Relaxed structures from a DFT study of the intrinsic stacking fault on (111) in a random zinc-blende ZnSe0.5S0.5 alloy

They can include metastable forms and reference structures, such as a clean host or a free molecule. Learned potentials proposed many of the starting structures, and made any amorphous part.

The alloy (36 S, 36 Se and 72 Zn atoms), relaxed in r2SCAN:
144
Lattice="11.7238 -6.7687 0 0 13.5374 0 0 -2.2562 19.1652" pbc="T T T"
Zn 2.002 1.121 0.337
Zn 9.858 1.171 0.319
Zn 0.031 4.618 0.342
Zn 9.774 -5.651 0.405
Zn 7.796 -2.253 0.407
Zn 3.819 -2.207 0.432
Zn 5.803 1.153 0.442
Zn 7.827 4.395 0.448
Zn 11.71 4.425 0.363
Zn 3.991 4.556 0.432
Zn 5.779 7.829 0.449
Zn 1.958 7.91 0.4
Se 9.734 -5.668 2.832
S 3.917 -2.26 2.783
Se 7.755 -2.251 2.834
Se 1.993 1.14 2.769
S 5.855 1.137 2.794
Se 9.777 1.173 2.765
Se 0.053 4.547 2.778
S 3.97 4.547 2.781
S 7.766 4.482 2.81
Se 11.715 4.48 2.805
S 5.807 7.849 2.791
S 1.996 7.914 2.756
Zn 3.981 2.323 3.529
Zn 2.072 5.704 3.533
Zn 3.916 9.035 3.518
Zn 7.693 -4.567 3.582
Zn 2.017 -1.164 3.56
Zn 5.767 -1.067 3.63
Zn 9.77 -1.108 3.584
Zn 0.005 2.257 3.636
Zn 7.749 2.273 3.605
Zn 5.872 5.646 3.604
Zn 9.677 5.563 3.637
Zn 0.091 8.959 3.645
Se 7.785 -4.546 6.018
S 11.718 -4.539 5.969
Se 1.944 -1.135 5.989
S 5.854 -1.099 5.994
Se 9.765 -1.085 6.011
Se 3.945 2.252 5.967
S 7.817 2.266 5.953
S 11.703 2.251 5.985
S 5.896 5.638 5.968
S 9.72 5.61 5.982
Se 1.986 5.664 5.979
Se 3.915 9.018 5.972
Zn 11.631 -6.767 6.71
Zn 9.823 -3.413 6.721
Zn 1.905 3.344 6.736
Zn 5.939 3.436 6.727
Zn 9.762 3.375 6.691
Zn 5.848 -3.292 6.838
Zn 3.956 -0.036 6.837
Zn 7.742 0.06 6.779
Zn 7.806 6.683 6.833
Zn 0.022 6.845 6.841
Zn 1.882 10.103 6.779
Zn 4.007 6.724 6.85
S 7.798 0.001 9.128
Se 9.751 3.373 9.145
Se 11.714 -6.778 9.156
S 5.843 -3.373 9.183
Se 9.753 -3.365 9.152
S 3.946 -0.036 9.176
Se 1.968 3.394 9.173
Se 5.876 3.4 9.167
S 0.015 6.784 9.181
S 3.928 6.787 9.199
S 7.767 6.773 9.184
Se 1.974 10.124 9.217
Zn 9.695 -5.662 9.949
Zn 7.745 -2.212 9.896
Zn 5.872 1.07 9.918
Zn 9.759 1.053 9.917
Zn 3.968 -2.23 10.007
Zn 11.72 -2.187 9.972
Zn 2.034 1.082 9.963
Zn 3.922 4.589 10.013
Zn 7.819 4.582 10.036
Zn 1.958 7.816 10.011
Zn 5.85 7.923 9.954
Zn 11.713 4.492 10.06
Se 7.787 -2.273 12.348
S 5.81 7.881 12.313
Se 9.744 -5.667 12.385
S 3.89 -2.283 12.358
Se 1.995 1.103 12.412
Se 5.842 1.13 12.358
Se 9.809 1.162 12.367
S 7.804 4.534 12.379
S 11.72 4.494 12.404
Se 0.049 4.556 12.419
S 3.927 4.554 12.364
S 1.973 7.898 12.363
Zn 5.778 -3.448 13.109
Zn 5.852 3.454 13.125
Zn 3.892 6.777 13.103
Zn 7.703 6.752 13.117
Zn 1.956 10.134 13.088
Zn 9.785 -3.374 13.236
Zn 0.003 -0.074 13.202
Zn 7.828 0.015 13.189
Zn 2.059 3.423 13.233
Zn 9.748 3.469 13.189
Zn 3.94 -0.116 13.26
Zn 0.085 6.844 13.275
S 0.021 0.02 15.542
S 9.778 3.394 15.543
Se 1.941 10.163 15.55
Se 5.856 -3.384 15.553
S 9.845 -3.364 15.578
S 3.904 -0.021 15.607
Se 7.842 0.016 15.617
Se 5.825 3.348 15.581
S 1.944 3.385 15.581
Se 3.848 6.732 15.56
S 0.001 6.786 15.624
Se 7.832 6.758 15.553
Zn 9.848 -5.595 16.284
Zn 7.905 -2.311 16.334
Zn 1.964 1.133 16.265
Zn 11.656 4.574 16.286
Zn 3.901 -2.208 16.446
Zn 9.838 1.195 16.392
Zn 0.034 4.539 16.356
Zn 7.858 4.451 16.358
Zn 5.832 7.867 16.386
Zn 5.801 1.066 16.463
Zn 3.836 4.46 16.456
Zn 1.893 7.888 16.452
Se 9.791 -5.618 18.728
S 9.775 1.131 18.743
Se 2.009 1.167 18.712
S 0.047 4.571 18.718
Se 0.01 11.245 18.72
S 3.921 -2.257 18.789
Se 7.819 -2.222 18.766
S 5.859 1.109 18.818
Se 7.788 4.445 18.795
S 3.866 4.502 18.802
S 1.945 7.882 18.797
Se 5.795 7.874 18.809

The alloy (36 S, 36 Se and 72 Zn atoms), relaxed in r2SCAN:
144
Lattice="11.7238 -6.7687 0 0 13.5374 0 1.954 1.1281 19.1647" pbc="T T T"
Zn 2.001 1.123 0.337
Zn 9.864 1.17 0.331
Zn 0.035 4.623 0.348
Zn 7.795 -2.247 0.397
Zn 5.805 1.152 0.446
Zn 7.83 4.394 0.445
Zn 11.707 4.43 0.358
Zn 3.995 4.555 0.44
Zn 5.778 7.828 0.445
Zn 1.958 7.91 0.412
Zn 9.77 7.89 0.402
Zn 3.816 11.333 0.417
Se 7.754 -2.25 2.827
Se 11.778 -2.221 2.783
Se 1.991 1.139 2.769
S 5.856 1.135 2.797
Se 9.777 1.172 2.774
S 3.971 4.544 2.786
S 7.765 4.482 2.808
Se 11.713 4.481 2.801
S 5.806 7.848 2.788
S 1.995 7.912 2.764
Se 9.732 7.871 2.83
S 3.915 11.276 2.773
Zn 3.981 2.318 3.53
Zn 2.074 5.703 3.539
Zn 3.917 9.035 3.515
Zn 11.728 -4.512 3.637
Zn 5.765 -1.071 3.628
Zn 9.769 -1.111 3.589
Zn 11.814 2.194 3.647
Zn 7.749 2.275 3.608
Zn 5.872 5.647 3.604
Zn 9.676 5.564 3.633
Zn 7.692 8.972 3.578
Zn 2.018 12.371 3.556
S 11.723 -4.536 5.97
S 5.854 -1.102 5.992
Se 9.768 -1.083 6.016
Se 3.947 2.248 5.967
S 7.816 2.271 5.955
S 11.701 2.256 5.986
S 5.893 5.642 5.968
S 9.717 5.612 5.978
Se 1.988 5.666 5.983
Se 3.915 9.014 5.97
Se 7.785 8.994 6.014
Se 1.948 12.402 5.986
Zn 9.824 -3.415 6.722
Zn 1.912 3.345 6.739
Zn 5.936 3.44 6.725
Zn 9.761 3.381 6.697
Zn 11.631 6.769 6.699
Zn 3.958 -0.04 6.844
Zn 7.74 0.061 6.772
Zn 11.75 0.082 6.843
Zn 7.804 6.686 6.829
Zn 1.882 10.101 6.775
Zn 5.845 10.242 6.836
Zn 4.006 6.724 6.862
S 7.795 0.002 9.119
Se 11.71 6.752 9.143
Se 9.748 -3.373 9.152
S 3.949 -0.041 9.184
S 11.75 0.024 9.184
Se 1.985 3.4 9.176
Se 5.869 3.406 9.164
Se 9.751 3.378 9.152
S 3.927 6.784 9.215
S 7.758 6.771 9.181
Se 1.973 10.117 9.212
S 5.834 10.155 9.181
Zn 7.732 -2.213 9.878
Zn 11.724 -2.187 9.944
Zn 9.759 1.049 9.904
Zn 2.024 1.082 9.943
Zn 5.875 1.082 9.916
Zn 9.689 7.859 9.943
Zn 7.809 4.583 10.035
Zn 1.97 7.823 10.041
Zn 5.846 7.918 9.97
Zn 3.959 11.295 10.011
Zn 11.726 4.49 10.062
Zn 3.934 4.596 10.054
Se 7.757 -2.275 12.326
S 5.812 7.875 12.333
Se 11.772 -2.216 12.384
Se 1.968 1.101 12.385
Se 5.851 1.158 12.356
Se 9.807 1.155 12.35
S 7.793 4.537 12.378
S 11.746 4.488 12.408
S 3.952 4.571 12.414
Se 9.733 7.833 12.378
S 2.001 7.915 12.401
S 3.875 11.232 12.365
Zn 9.768 -3.391 13.139
Zn 9.752 3.481 13.125
Zn 5.767 10.08 13.125
Zn 3.935 -0.112 13.168
Zn 7.823 0.006 13.173
Zn 11.818 0.074 13.232
Zn 2.059 3.417 13.192
Zn 5.876 3.458 13.211
Zn 7.693 6.741 13.151
Zn 11.72 6.682 13.221
Zn 3.909 6.795 13.193
Zn 1.952 10.143 13.194
S 1.997 3.416 15.535
Se 9.815 -3.395 15.572
Se 3.904 -0.007 15.603
Se 7.829 0.012 15.599
S 11.81 0.034 15.573
S 5.853 3.395 15.575
Se 9.78 3.417 15.572
Se 7.757 6.729 15.599
S 3.878 6.772 15.554
S 11.741 6.75 15.565
Se 5.794 10.103 15.575
S 1.94 10.152 15.573
Zn 11.826 -2.197 16.285
Zn 9.877 1.101 16.332
Zn 1.89 1.194 16.277
Zn 3.924 4.535 16.275
Zn 9.814 7.823 16.346
Zn 7.793 -2.296 16.375
Zn 5.862 1.207 16.435
Zn 11.787 4.552 16.392
Zn 1.988 7.93 16.362
Zn 7.749 4.45 16.471
Zn 5.765 7.834 16.464
Zn 3.824 11.242 16.454
Se 11.75 -2.226 18.729
Se 1.961 1.1 18.716
S 11.73 4.508 18.741
Se 3.966 4.558 18.717
S 2.005 7.959 18.72
S 5.876 1.138 18.784
Se 9.781 1.173 18.765
S 7.815 4.49 18.821
Se 9.74 7.828 18.788
S 5.815 7.883 18.808
S 3.891 11.259 18.798
Se 7.748 11.257 18.803

The alloy (36 S, 36 Se and 72 Zn atoms), relaxed in r2SCAN:
144
Lattice="11.7238 -6.7687 0 0 13.5374 0 -1.954 1.1281 19.1647" pbc="T T T"
Zn 2.001 1.119 0.332
Zn 9.859 1.172 0.329
Zn 0.032 4.62 0.34
Zn 7.791 -2.245 0.402
Zn 5.802 1.154 0.444
Zn 3.992 4.557 0.434
Zn 1.96 7.91 0.404
Zn 9.771 7.887 0.408
Zn -0.015 11.195 0.357
Zn 3.817 11.332 0.419
Zn 7.827 4.396 0.452
Zn 5.777 7.829 0.456
S 3.917 -2.261 2.775
Se 7.755 -2.251 2.831
Se 1.993 1.139 2.766
S 5.855 1.136 2.796
Se 9.776 1.171 2.772
Se 0.055 4.547 2.778
S 3.971 4.547 2.783
S 7.765 4.481 2.812
S 5.808 7.848 2.796
S 1.997 7.914 2.758
Se 9.734 7.868 2.834
Se -0.008 11.247 2.801
Zn 3.981 2.322 3.529
Zn 2.073 5.705 3.534
Zn 3.917 9.037 3.517
Zn 2.018 -1.165 3.556
Zn 5.766 -1.07 3.629
Zn 9.771 -1.112 3.586
Zn 0.006 2.257 3.634
Zn 7.748 2.272 3.608
Zn 5.872 5.645 3.607
Zn 9.678 5.56 3.636
Zn 0.091 8.959 3.645
Zn 7.694 8.972 3.583
S 5.855 -1.102 5.994
Se 9.766 -1.087 6.014
S -0.007 2.232 5.967
Se 3.946 2.254 5.968
S 7.813 2.266 5.955
S 5.895 5.639 5.97
S 9.718 5.609 5.98
Se 1.984 5.672 5.98
S -0.025 9.021 5.985
Se 3.916 9.021 5.971
Se 7.787 8.992 6.019
Se 1.945 12.407 5.986
Zn 9.824 -3.414 6.729
Zn 1.904 3.35 6.725
Zn 5.939 3.438 6.735
Zn 9.758 3.375 6.692
Zn -0.096 13.54 6.704
Zn 5.85 -3.294 6.841
Zn 3.959 -0.036 6.837
Zn 7.742 0.059 6.777
Zn 7.805 6.682 6.832
Zn 0.018 6.847 6.848
Zn 1.879 10.105 6.77
Zn 4.008 6.728 6.852
S 7.804 0.001 9.125
Se 9.743 3.369 9.147
Se -0.02 13.525 9.149
Se 9.752 -3.367 9.161
S 3.956 -0.037 9.176
Se 1.97 3.402 9.159
Se 5.882 3.404 9.177
S 0.01 6.784 9.19
S 3.933 6.787 9.202
S 7.766 6.77 9.184
Se 1.97 10.119 9.206
S 5.85 10.157 9.188
Zn 7.744 -2.205 9.901
Zn 2.03 1.087 9.923
Zn 5.886 1.073 9.923
Zn 9.755 1.055 9.933
Zn 3.966 -2.242 9.991
Zn -0.001 4.578 9.976
Zn 3.923 4.589 10.013
Zn 1.961 7.812 10.007
Zn 5.856 7.915 9.971
Zn 9.684 7.871 9.957
Zn -0.015 11.254 10.046
Zn 7.825 4.591 10.055
S 5.824 7.866 12.334
S 3.881 11.228 12.34
Se 7.781 -2.253 12.354
Se 1.979 1.112 12.362
Se 5.872 1.138 12.364
Se 9.801 1.174 12.388
Se 0.056 4.546 12.423
S 3.927 4.55 12.364
S 7.82 4.553 12.402
S 1.98 7.891 12.357
Se 9.727 7.861 12.395
S -0.011 11.25 12.388
Zn 3.925 -0.115 13.148
Zn 5.864 3.473 13.118
Zn 3.894 6.771 13.113
Zn 1.936 10.126 13.084
Zn 5.78 10.082 13.1
Zn 9.774 -3.377 13.216
Zn 2.07 3.403 13.239
Zn 9.755 3.481 13.232
Zn 7.707 6.751 13.207
Zn 0.01 13.453 13.155
Zn 7.842 0.017 13.257
Zn 0.085 6.846 13.253
Se 1.893 10.113 15.548
Se 5.892 10.128 15.54
S 9.794 -3.352 15.553
Se -0.013 0.006 15.596
Se 3.921 -0.011 15.582
S 7.894 0.02 15.591
S 1.964 3.388 15.594
Se 5.879 3.409 15.568
S 9.751 3.403 15.597
Se 3.869 6.73 15.572
S -0.016 6.784 15.594
S 7.807 6.761 15.555
Zn 9.688 -5.577 16.276
Zn 7.893 -2.211 16.294
Zn 5.959 1.092 16.331
Zn 0.019 4.529 16.267
Zn 1.961 1.194 16.431
Zn 9.798 1.167 16.361
Zn 7.867 4.566 16.397
Zn 5.897 7.829 16.365
Zn 3.886 11.231 16.381
Zn -0.072 11.254 16.446
Zn 3.858 4.456 16.47
Zn 1.885 7.848 16.457
Se 7.833 -2.231 18.734
S 7.817 4.512 18.745
Se 0.057 4.553 18.713
Se 9.773 7.864 18.716
S -1.908 7.96 18.721
S 1.969 1.134 18.78
Se 5.867 1.173 18.763
S 3.908 4.494 18.82
Se 5.83 7.83 18.799
S 1.914 7.887 18.802
S -0.013 11.261 18.792
Se 3.841 11.254 18.805

The alloy (36 S, 36 Se and 72 Zn atoms), relaxed in r2SCAN:
144
Lattice="11.7238 -6.7687 0 0 13.5374 0 1.954 1.1281 19.1648" pbc="T T T"
Zn 9.841 1.149 0.349
Zn 11.698 4.412 0.34
Zn 7.798 -2.243 0.403
Zn 11.738 -2.165 0.36
Zn 1.998 1.121 0.363
Zn 5.801 1.166 0.419
Zn 4.001 4.567 0.431
Zn 5.804 7.846 0.44
Zn 1.955 7.899 0.404
Zn 9.78 7.879 0.393
Zn 3.828 11.341 0.422
Zn 7.838 4.406 0.465
Se 7.757 -2.246 2.829
Se 11.77 -2.228 2.795
Se 1.992 1.137 2.789
S 5.854 1.143 2.778
Se 9.769 1.166 2.787
S 3.973 4.549 2.781
S 7.769 4.488 2.819
Se 11.712 4.473 2.789
S 1.995 7.908 2.759
S 5.815 7.856 2.783
Se 9.738 7.866 2.823
S 3.921 11.277 2.774
Zn 3.985 2.325 3.53
Zn 2.071 5.7 3.535
Zn 3.918 9.034 3.508
Zn 11.725 -4.517 3.65
Zn 5.767 -1.061 3.62
Zn 9.768 -1.114 3.605
Zn 11.815 2.189 3.644
Zn 7.741 2.277 3.608
Zn 9.685 5.563 3.637
Zn 5.872 5.654 3.602
Zn 7.701 8.975 3.574
Zn 2.015 12.362 3.554
S 11.717 -4.542 5.983
S 5.852 -1.096 5.984
Se 9.762 -1.089 6.031
S 11.702 2.249 5.984
Se 3.947 2.255 5.969
S 7.81 2.27 5.956
S 5.894 5.644 5.965
S 9.722 5.608 5.98
Se 1.985 5.666 5.981
Se 3.915 9.017 5.964
Se 7.788 8.994 6.009
Se 1.944 12.397 5.985
Zn 9.821 -3.419 6.739
Zn 1.907 3.347 6.738
Zn 5.936 3.445 6.734
Zn 9.761 3.373 6.69
Zn 11.633 6.763 6.713
Zn 3.954 -0.036 6.832
Zn 7.736 0.063 6.779
Zn 11.746 0.077 6.848
Zn 7.808 6.685 6.823
Zn 1.881 10.098 6.778
Zn 5.848 10.247 6.822
Zn 4.006 6.727 6.853
S 7.788 0.006 9.127
Se 9.753 3.365 9.144
Se 9.743 -3.378 9.171
S 3.946 -0.034 9.171
S 11.743 0.014 9.189
Se 1.976 3.405 9.175
Se 5.876 3.42 9.175
Se 11.715 6.741 9.159
S 3.933 6.79 9.203
S 7.77 6.774 9.173
Se 1.976 10.115 9.216
S 5.844 10.165 9.167
Zn 7.733 -2.205 9.892
Zn 9.754 1.044 9.911
Zn 2.028 1.09 9.937
Zn 5.864 1.091 9.908
Zn 5.859 7.929 9.939
Zn 11.714 -2.194 9.961
Zn 3.923 4.602 10.037
Zn 7.833 4.591 10.029
Zn 1.967 7.813 10.02
Zn 9.698 7.853 9.953
Zn 3.97 11.302 9.987
Zn 11.717 4.471 10.065
Se 7.762 -2.256 12.34
Se 5.838 1.156 12.343
S 5.826 7.887 12.291
S 3.893 11.241 12.332
Se 11.759 -2.224 12.399
Se 1.982 1.099 12.375
Se 9.793 1.151 12.356
S 11.723 4.465 12.407
S 3.932 4.578 12.39
S 7.826 4.559 12.366
Se 9.74 7.826 12.388
S 1.99 7.894 12.372
Zn 7.809 2.351 13.126
Zn 5.89 5.678 13.095
Zn 3.925 9.015 13.082
Zn 7.715 8.969 13.125
Zn 1.96 12.302 13.123
Zn 11.713 -4.529 13.199
Zn 5.75 -1.145 13.163
Zn 9.74 -1.125 13.228
Zn 11.82 2.256 13.195
Zn 3.908 2.37 13.203
Zn 9.786 5.528 13.233
Zn 2.039 5.708 13.214
S 11.725 -4.505 15.541
Se 5.837 -1.089 15.599
S 9.798 -1.132 15.559
S 11.742 2.226 15.557
S 3.885 2.307 15.554
Se 7.82 2.285 15.573
S 1.936 5.649 15.558
Se 5.891 5.648 15.55
S 9.801 5.594 15.585
Se 3.894 9.007 15.551
Se 7.841 9.011 15.565
Se 1.925 12.386 15.567
Zn 11.727 -2.268 16.259
Zn 7.88 -2.212 16.345
Zn 9.827 1.089 16.292
Zn 1.948 1.198 16.27
Zn 3.855 4.522 16.308
Zn 9.856 7.831 16.31
Zn 5.786 1.214 16.424
Zn 11.668 4.434 16.397
Zn 1.904 7.856 16.388
Zn 7.889 4.558 16.464
Zn 5.864 7.903 16.477
Zn 3.896 11.267 16.478
Se 11.734 -2.242 18.713
Se 1.978 1.087 18.714
Se 9.765 1.168 18.738
S 11.707 4.481 18.749
Se 3.959 4.556 18.746
S 1.984 7.94 18.743
Se 7.762 -2.263 18.782
S 5.862 1.143 18.778
S 7.833 4.519 18.817
Se 9.752 7.827 18.765
S 5.836 7.901 18.816
S 3.904 11.257 18.816

The alloy (36 S, 36 Se and 72 Zn atoms), relaxed in r2SCAN:
144
Lattice="11.7238 -6.7687 0 0 13.5374 0 -1.954 1.1281 19.1641" pbc="T T T"
Zn 2.014 1.113 0.344
Zn 9.851 1.161 0.323
Zn 7.784 -2.233 0.399
Zn 5.785 1.172 0.446
Zn 0.038 4.608 0.365
Zn 3.994 4.565 0.427
Zn 1.967 7.9 0.4
Zn 9.791 7.876 0.393
Zn -0.001 11.176 0.369
Zn 3.813 11.333 0.409
Zn 7.822 4.401 0.453
Zn 5.772 7.835 0.46
S 3.914 -2.259 2.766
Se 7.752 -2.244 2.828
Se 1.996 1.137 2.775
S 5.847 1.146 2.795
Se 9.772 1.165 2.77
Se 0.054 4.542 2.798
S 7.764 4.483 2.813
S 3.972 4.552 2.777
S 1.999 7.911 2.755
S 5.804 7.853 2.796
Se 9.741 7.863 2.824
Se -0.005 11.239 2.808
Zn 3.977 2.331 3.535
Zn 2.075 5.705 3.537
Zn 3.913 9.041 3.515
Zn 5.761 -1.064 3.621
Zn 9.767 -1.113 3.596
Zn 0.006 2.25 3.645
Zn 7.746 2.274 3.606
Zn 5.871 5.649 3.606
Zn 9.681 5.559 3.634
Zn 0.09 8.949 3.644
Zn 7.701 8.973 3.569
Zn 2.019 12.369 3.56
S 5.853 -1.097 5.985
Se 9.762 -1.089 6.024
S -0.004 2.225 5.979
Se 3.946 2.258 5.972
S 7.813 2.27 5.955
S 5.896 5.643 5.968
S 9.723 5.607 5.978
Se 1.988 5.667 5.981
S -0.022 9.014 5.985
Se 3.915 9.019 5.969
Se 7.79 8.994 6.007
Se 1.948 12.399 5.989
Zn 9.825 -3.419 6.734
Zn 1.905 3.349 6.739
Zn 5.938 3.444 6.734
Zn 9.763 3.373 6.691
Zn -0.09 13.531 6.712
Zn 5.851 -3.291 6.825
Zn 3.958 -0.034 6.835
Zn 7.737 0.063 6.777
Zn 7.811 6.686 6.823
Zn 0.022 6.841 6.847
Zn 1.879 10.098 6.779
Zn 4.007 6.727 6.854
S 7.784 0.011 9.126
Se 9.752 3.366 9.145
S 5.844 -3.372 9.169
Se 9.747 -3.378 9.167
S 3.948 -0.032 9.173
Se 1.969 3.406 9.175
Se 5.875 3.423 9.175
S 0.015 6.777 9.188
S 3.93 6.79 9.204
S 7.774 6.776 9.173
Se 1.973 10.11 9.216
Se -0.008 13.506 9.158
Zn 7.738 -2.202 9.882
Zn 9.755 1.044 9.907
Zn 2.027 1.091 9.932
Zn 5.862 1.098 9.916
Zn 5.859 7.926 9.937
Zn 3.965 -2.236 9.983
Zn -0.012 4.573 9.977
Zn 3.918 4.6 10.031
Zn 7.832 4.593 10.031
Zn 1.96 7.807 10.02
Zn 9.703 7.854 9.955
Zn -0.006 11.236 10.069
Se 7.779 -2.25 12.327
S 5.827 7.879 12.289
S 3.883 11.243 12.326
Se 1.983 1.105 12.369
Se 5.833 1.171 12.354
Se 9.802 1.15 12.351
Se 0.04 4.546 12.418
S 3.923 4.574 12.383
S 7.826 4.56 12.369
Se 9.754 7.828 12.389
S 1.978 7.883 12.371
S 0.003 11.228 12.412
Zn 5.757 -1.148 13.126
Zn 7.825 2.348 13.124
Zn 5.877 5.663 13.091
Zn 3.914 9.008 13.052
Zn 7.721 8.973 13.099
Zn 1.952 12.319 13.125
Zn 9.749 -1.114 13.245
Zn 0.003 2.24 13.221
Zn 3.89 2.38 13.222
Zn 9.79 5.526 13.229
Zn 2.049 5.705 13.239
Zn 0.095 9.022 13.214
Se 7.845 -4.52 15.535
Se 5.855 5.61 15.547
Se 3.865 8.992 15.512
Se 5.844 -1.099 15.553
S 9.816 -1.112 15.579
S 0.026 2.268 15.566
S 3.847 2.326 15.579
Se 7.851 2.273 15.569
S 1.961 5.644 15.588
S 9.807 5.59 15.58
S 0.018 8.995 15.583
Se 1.902 12.424 15.572
Zn 7.888 -2.205 16.32
Zn 5.771 1.22 16.32
Zn 0.019 4.509 16.271
Zn 9.862 7.836 16.273
Zn 9.845 1.095 16.381
Zn 1.951 1.201 16.393
Zn 3.845 4.511 16.439
Zn 7.879 4.561 16.424
Zn 1.895 7.847 16.417
Zn 5.854 7.893 16.377
Zn -0.045 11.202 16.418
Zn 3.88 11.263 16.375
Se 0.059 4.547 18.722
Se 9.805 7.837 18.717
S -1.905 7.942 18.739
Se 7.834 -2.229 18.757
S 1.971 1.133 18.757
Se 5.837 1.191 18.758
S 3.906 4.509 18.8
S 7.816 4.511 18.767
Se 5.826 7.841 18.81
S 1.92 7.889 18.776
S -0.008 11.246 18.774
Se 3.841 11.259 18.803

The alloy (36 S, 36 Se and 72 Zn atoms), relaxed in r2SCAN:
144
Lattice="11.7238 -6.7687 0 0 13.5374 0 0 -2.2562 19.1654" pbc="T T T"
Zn 1.995 1.115 0.338
Zn 9.859 1.16 0.342
Zn 9.784 -5.66 0.417
Zn 3.81 -2.22 0.435
Zn 7.799 -2.247 0.39
Zn 5.796 1.175 0.435
Zn 7.833 4.407 0.434
Zn 11.71 4.397 0.362
Zn 0.028 4.607 0.352
Zn 3.993 4.577 0.438
Zn 5.781 7.844 0.449
Zn 1.959 7.904 0.391
S 1.996 7.91 2.749
Se 9.739 -5.672 2.84
S 3.914 -2.267 2.782
Se 7.756 -2.249 2.821
Se 1.988 1.139 2.773
S 5.852 1.146 2.789
Se 9.775 1.168 2.782
Se 0.047 4.543 2.789
S 7.769 4.485 2.8
Se 11.717 4.468 2.803
S 3.97 4.553 2.784
S 5.808 7.852 2.789
Zn 3.977 2.326 3.528
Zn 2.069 5.705 3.533
Zn 3.914 9.03 3.518
Zn 7.696 -4.563 3.575
Zn 2.015 -1.168 3.558
Zn 5.766 -1.064 3.616
Zn 9.766 -1.114 3.597
Zn 7.746 2.279 3.604
Zn 5.876 5.648 3.6
Zn 9.682 5.556 3.636
Zn 0.095 8.952 3.649
Zn 0.006 2.255 3.651
Se 7.788 -4.543 6.011
S 11.717 -4.539 5.983
Se 1.945 -1.138 5.987
S 5.852 -1.096 5.982
Se 9.762 -1.086 6.024
S 11.704 2.249 5.988
Se 3.943 2.258 5.967
S 7.813 2.273 5.953
S 5.897 5.643 5.963
S 9.723 5.607 5.98
Se 1.985 5.669 5.979
Se 3.916 9.017 5.971
Zn 11.633 -6.773 6.713
Zn 9.821 -3.414 6.737
Zn 1.905 3.35 6.738
Zn 5.935 3.444 6.731
Zn 9.763 3.374 6.692
Zn 5.851 -3.288 6.825
Zn 3.956 -0.033 6.831
Zn 7.735 0.065 6.775
Zn 7.809 6.685 6.823
Zn 0.022 6.845 6.848
Zn 1.883 10.099 6.781
Zn 4.008 6.725 6.852
S 7.784 0.008 9.124
Se 9.753 3.364 9.146
Se 11.718 -6.799 9.16
S 5.85 -3.372 9.17
Se 9.744 -3.372 9.17
S 3.944 -0.033 9.17
Se 1.967 3.405 9.175
Se 5.87 3.419 9.172
S 0.017 6.78 9.189
S 3.933 6.786 9.202
S 7.772 6.773 9.173
Se 1.979 10.108 9.218
Zn 9.702 -5.681 9.945
Zn 7.736 -2.199 9.896
Zn 9.752 1.04 9.908
Zn 2.027 1.093 9.941
Zn 5.861 1.092 9.909
Zn 5.858 7.927 9.937
Zn 3.972 -2.235 9.981
Zn 11.712 -2.192 9.973
Zn 3.916 4.598 10.034
Zn 7.829 4.588 10.026
Zn 1.966 7.805 10.022
Zn 11.721 4.466 10.064
S 3.898 -2.294 12.323
Se 7.774 -2.24 12.346
Se 5.833 1.16 12.346
S 5.823 7.886 12.289
Se 9.752 -5.696 12.377
Se 1.985 1.113 12.38
Se 9.793 1.142 12.352
Se 0.037 4.553 12.414
S 3.916 4.574 12.385
S 7.82 4.552 12.364
S 1.986 7.878 12.376
S 0.009 11.226 12.406
Zn 7.718 -4.56 13.101
Zn 1.969 -1.224 13.11
Zn 7.815 2.337 13.125
Zn 5.871 5.668 13.078
Zn 3.913 9.017 13.066
Zn 11.72 -4.515 13.218
Zn 5.752 -1.142 13.162
Zn 3.913 2.379 13.225
Zn 9.787 5.536 13.191
Zn 0.092 9.008 13.193
Zn 9.753 -1.12 13.267
Zn 2.04 5.699 13.253
Se 7.843 -4.515 15.536
Se 5.849 5.619 15.529
S 9.8 5.612 15.535
Se 3.862 9.018 15.531
Se 1.939 -1.127 15.55
Se 5.836 -1.087 15.598
S 9.822 -1.128 15.605
Se 7.832 2.247 15.572
S 0.016 2.289 15.564
S 3.899 2.322 15.581
S 1.947 5.632 15.608
S 0.008 8.965 15.555
Zn 9.861 -5.694 16.277
Zn 7.88 -2.205 16.336
Zn 1.963 1.211 16.285
Zn 11.672 4.428 16.29
Zn 9.828 1.089 16.382
Zn 0.016 4.508 16.361
Zn 3.848 4.509 16.427
Zn 7.884 4.552 16.353
Zn 1.898 7.847 16.412
Zn 5.85 7.898 16.366
Zn 3.895 -2.268 16.474
Zn 5.787 1.21 16.451
Se 9.794 -5.634 18.726
S 9.77 1.107 18.74
Se 2.016 1.172 18.732
S 0.042 4.559 18.727
Se 0.011 11.215 18.728
S 3.918 -2.266 18.811
Se 7.813 -2.203 18.771
S 5.857 1.139 18.809
S 3.875 4.516 18.783
Se 7.79 4.468 18.793
S 1.943 7.869 18.769
Se 5.795 7.885 18.796
